Relaxed crystal structures

Li2UCl6 (P-31m), relaxed in r2SCAN:
{"group": "P-31m", "cell": {"a": 6.408, "c": 5.988}, "sites": [["Li", "2c", "1/3", "2/3", 0], ["U", "1b", 0, 0, 0.5], ["Cl", "6k", 0.3353, 0, 0.2434]]}

Li2ThCl6 (P-31m), relaxed in r2SCAN:
{"group": "P-31m", "cell": {"a": 6.46, "c": 6.051}, "sites": [["Li", "2c", "1/3", "2/3", 0], ["Th", "1b", 0, 0, 0.5], ["Cl", "6k", 0.3408, 0, 0.2412]]}

MgCl2 (P-31m), relaxed in r2SCAN:
{"group": "P-31m", "cell": {"a": 6.242, "c": 5.666}, "sites": [["Mg", "2c", "1/3", "2/3", 0], ["Mg", "1b", 0, 0, 0.5], ["Cl", "6k", 0.3372, 0, 0.2475]]}

Li2SeCl6 (P-31m), relaxed in r2SCAN:
{"group": "P-31m", "cell": {"a": 6.227, "c": 5.663}, "sites": [["Li", "2c", "1/3", "2/3", 0], ["Se", "1b", 0, 0, 0.5], ["Cl", "6k", 0.3228, 0, 0.259]]}

Li2TeCl6 (P-31m), relaxed in r2SCAN:
{"group": "P-31m", "cell": {"a": 6.362, "c": 5.795}, "sites": [["Li", "2c", "1/3", "2/3", 0], ["Te", "1b", 0, 0, 0.5], ["Cl", "6k", 0.3331, 0, 0.2503]]}

Li2PoCl6 (P-31m), relaxed in r2SCAN:
{"group": "P-31m", "cell": {"a": 6.412, "c": 5.86}, "sites": [["Li", "2c", "1/3", "2/3", 0], ["Po", "1b", 0, 0, 0.5], ["Cl", "6k", 0.3378, 0, 0.2471]]}

Li2SnCl6 (P-31m), relaxed in r2SCANh:
{"group": "P-31m", "cell": {"a": 6.249, "c": 5.708}, "sites": [["Li", "2c", "1/3", "2/3", 0], ["Sn", "1b", 0, 0, 0.5], ["Cl", "6k", 0.3241, 0, 0.2578]]}

Li2TcCl6 (P-31m), relaxed in r2SCANh:
{"group": "P-31m", "cell": {"a": 6.155, "c": 5.615}, "sites": [["Li", "2c", "1/3", "2/3", 0], ["Tc", "1b", 0, 0, 0.5], ["Cl", "6k", 0.3162, 0, 0.2614]]}

SrMg2Cl6 (P-31m), relaxed in r2SCANh:
{"group": "P-31m", "cell": {"a": 6.467, "c": 6.278}, "sites": [["Mg", "2c", "1/3", "2/3", 0], ["Sr", "1b", 0, 0, 0.5], ["Cl", "6k", 0.3628, 0, 0.2247]]}

Li2VCl6 (P-31m), relaxed in r2SCAN:
{"group": "P-31m", "cell": {"a": 6.111, "c": 5.524}, "sites": [["Li", "2c", "1/3", "2/3", 0], ["V", "1b", 0, 0, 0.5], ["Cl", "6k", 0.313, 0, 0.2614]]}
